Relaxed structures from a DFT study of As on Si's site next to Ge on Si's site in Si (Fd-3m)

They can include metastable forms, forms that only their symmetry keeps from distorting, and reference structures, such as a clean host or a free molecule. Many lattices were held, and may come from another functional. Learned potentials proposed many of the starting structures, and made any amorphous part.

A supercell with the defect (1 As, 1 Ge and 214 Si atoms, charge +1), relaxed in r2SCAN:
216
Lattice="16.3327 0 0 0 0 16.3327 0 -16.3327 0" pbc="T T T"
Si 0.681 -15.651 0.683
Si 6.125 -15.652 0.68
Si 11.567 -15.652 0.682
Si 3.404 -12.929 0.681
Si 8.846 -12.93 0.681
Si 14.291 -12.929 0.682
Si 0.681 -10.209 0.68
Si 6.125 -10.208 0.681
Si 11.568 -10.208 0.681
Si 3.403 -7.487 0.681
Si 8.846 -7.487 0.681
Si 14.289 -7.486 0.681
Si 0.68 -4.765 0.682
Si 6.125 -4.765 0.682
Si 11.567 -4.766 0.682
Si 3.404 -2.042 0.682
Si 8.847 -2.043 0.681
Si 14.289 -2.043 0.684
Si 4.766 -14.289 2.04
Si 10.208 -14.29 2.042
Si 15.652 -14.289 2.041
Si 2.043 -11.566 2.039
Si 7.486 -11.568 2.041
Si 12.93 -11.568 2.041
Si 4.765 -8.846 2.041
Si 10.208 -8.847 2.041
Si 15.652 -8.848 2.04
Si 2.043 -6.125 2.041
Si 7.486 -6.125 2.041
Si 12.929 -6.126 2.041
Si 4.765 -3.403 2.041
Si 10.206 -3.404 2.04
Si 15.652 -3.404 2.041
Si 2.044 -0.68 2.04
Si 7.488 -0.679 2.04
Si 12.928 -0.68 2.041
Si 3.404 -15.651 3.4
Si 8.848 -15.652 3.403
Si 14.29 -15.651 3.4
Si 0.68 -12.926 3.398
Si 6.126 -12.929 3.402
Si 11.568 -12.929 3.402
Si 3.404 -10.207 3.402
Si 8.846 -10.208 3.402
Si 14.29 -10.209 3.403
Si 0.681 -7.489 3.4
Si 6.125 -7.486 3.402
Si 11.568 -7.487 3.402
Si 3.404 -4.765 3.402
Si 8.846 -4.765 3.402
Si 14.29 -4.766 3.401
Si 0.682 -2.043 3.398
Si 6.128 -2.043 3.4
Si 11.564 -2.042 3.399
Si 2.047 -14.28 4.753
Si 7.487 -14.289 4.762
Si 12.93 -14.291 4.761
Si 4.766 -11.566 4.761
Si 10.208 -11.568 4.762
Si 15.654 -11.569 4.763
Si 2.043 -8.846 4.762
Si 7.486 -8.846 4.762
Si 12.929 -8.847 4.762
Si 4.765 -6.125 4.763
Si 10.206 -6.126 4.762
Si 15.65 -6.13 4.758
Si 2.041 -3.402 4.76
Si 7.486 -3.403 4.762
Si 12.921 -3.407 4.754
Si 4.77 -0.677 4.757
Si 10.208 -0.682 4.764
Si 15.653 -0.681 4.755
Si 6.127 -15.651 6.123
Si 0.681 -15.643 6.104
Si 11.568 -15.647 6.124
Si 3.405 -12.927 6.122
Si 8.846 -12.929 6.123
Si 14.286 -12.929 6.124
Si 0.681 -10.206 6.123
Si 6.126 -10.207 6.124
Si 11.567 -10.207 6.123
Si 3.404 -7.487 6.124
Si 8.846 -7.487 6.124
Si 14.29 -7.488 6.123
Si 0.685 -4.774 6.115
Si 6.125 -4.765 6.124
Si 11.566 -4.766 6.123
Si 3.413 -2.046 6.115
Si 8.846 -2.042 6.124
Si 14.282 -2.042 6.106
Si 2.078 -0.635 7.449
Si 4.775 -14.28 7.48
Si 10.206 -14.29 7.485
Si 15.67 -14.281 7.478
Si 2.046 -11.563 7.481
Si 7.488 -11.566 7.484
Si 12.93 -11.566 7.485
Si 4.766 -8.846 7.485
Si 10.206 -8.848 7.485
Si 15.652 -8.847 7.484
Si 2.042 -6.128 7.486
Si 7.486 -6.126 7.485
Si 12.921 -6.134 7.481
Si 4.768 -3.402 7.486
Si 10.204 -3.406 7.482
Si 15.609 -3.437 7.451
Si 7.487 -0.68 7.484
Si 12.921 -0.696 7.479
Si 8.844 -15.651 8.846
Si 3.423 -15.643 8.846
Si 14.251 -15.61 8.814
Si 0.681 -12.917 8.846
Si 6.13 -12.925 8.847
Si 11.565 -12.926 8.842
Si 3.404 -10.207 8.847
Si 8.848 -10.209 8.847
Si 14.289 -10.205 8.846
Si 0.682 -7.49 8.846
Si 6.128 -7.489 8.846
Si 11.565 -7.49 8.848
Si 3.413 -4.774 8.843
Si 8.845 -4.765 8.847
Si 14.282 -4.783 8.848
Ge 0.734 -2.093 8.793
Si 6.129 -2.043 8.846
Si 11.556 -2.042 8.847
Si 2.05 -14.281 10.19
Si 7.486 -14.289 10.208
Si 12.917 -14.278 10.225
Si 4.764 -11.569 10.206
Si 10.207 -11.568 10.21
Si 15.652 -11.561 10.208
Si 2.044 -8.847 10.208
Si 7.488 -8.848 10.208
Si 12.928 -8.847 10.208
Si 4.77 -6.13 10.21
Si 10.208 -6.125 10.206
Si 15.653 -6.133 10.208
Si 7.486 -3.404 10.208
Si 12.92 -3.41 10.192
Si 4.772 -0.681 10.207
Si 10.2 -0.68 10.208
As 15.632 -0.664 10.228
Si 2.076 -3.438 10.251
Si 6.127 -15.651 11.57
Si 11.556 -15.652 11.57
Si 0.714 -15.61 11.609
Si 3.404 -12.929 11.574
Si 8.845 -12.929 11.57
Si 14.29 -12.918 11.57
Si 0.682 -10.205 11.571
Si 6.124 -10.209 11.57
Si 11.567 -10.207 11.57
Si 3.404 -7.488 11.57
Si 8.847 -7.486 11.571
Si 14.289 -7.489 11.571
Si 0.68 -4.784 11.578
Si 6.127 -4.766 11.57
Si 11.566 -4.766 11.575
Si 14.247 -2.076 11.613
Si 3.422 -2.042 11.578
Si 8.843 -2.043 11.571
Si 4.766 -14.291 12.93
Si 10.204 -14.287 12.934
Si 15.635 -14.278 12.943
Si 2.042 -11.566 12.93
Si 7.486 -11.568 12.931
Si 12.926 -11.564 12.934
Si 4.765 -8.847 12.931
Si 10.207 -8.847 12.931
Si 15.652 -8.847 12.932
Si 2.046 -6.134 12.939
Si 7.486 -6.126 12.931
Si 12.93 -6.128 12.93
Si 4.773 -3.407 12.939
Si 10.205 -3.403 12.931
Si 15.668 -3.41 12.94
Si 2.049 -0.696 12.939
Si 7.486 -0.68 12.932
Si 12.916 -0.663 12.944
Si 8.845 -15.652 14.293
Si 14.29 -15.652 14.304
Si 3.403 -15.647 14.292
Si 0.685 -12.926 14.295
Si 6.125 -12.929 14.292
Si 11.567 -12.929 14.293
Si 3.404 -10.207 14.293
Si 8.846 -10.208 14.292
Si 14.29 -10.207 14.293
Si 0.68 -7.49 14.296
Si 6.125 -7.487 14.292
Si 11.567 -7.487 14.293
Si 3.404 -4.766 14.294
Si 8.845 -4.766 14.293
Si 14.285 -4.766 14.294
Si 0.68 -2.042 14.303
Si 6.129 -2.041 14.296
Si 11.564 -2.048 14.296
Si 2.042 -14.29 15.654
Si 7.486 -14.29 15.653
Si 12.926 -14.287 15.656
Si 4.765 -11.568 15.652
Si 10.207 -11.568 15.653
Si 15.651 -11.568 15.653
Si 2.043 -8.848 15.654
Si 7.486 -8.847 15.652
Si 12.929 -8.847 15.653
Si 4.766 -6.126 15.654
Si 10.207 -6.126 15.653
Si 15.654 -6.125 15.652
Si 2.045 -3.406 15.656
Si 7.487 -3.403 15.654
Si 12.929 -3.403 15.656
Si 4.764 -0.681 15.652
Si 10.207 -0.678 15.653
Si 15.652 -0.68 15.66
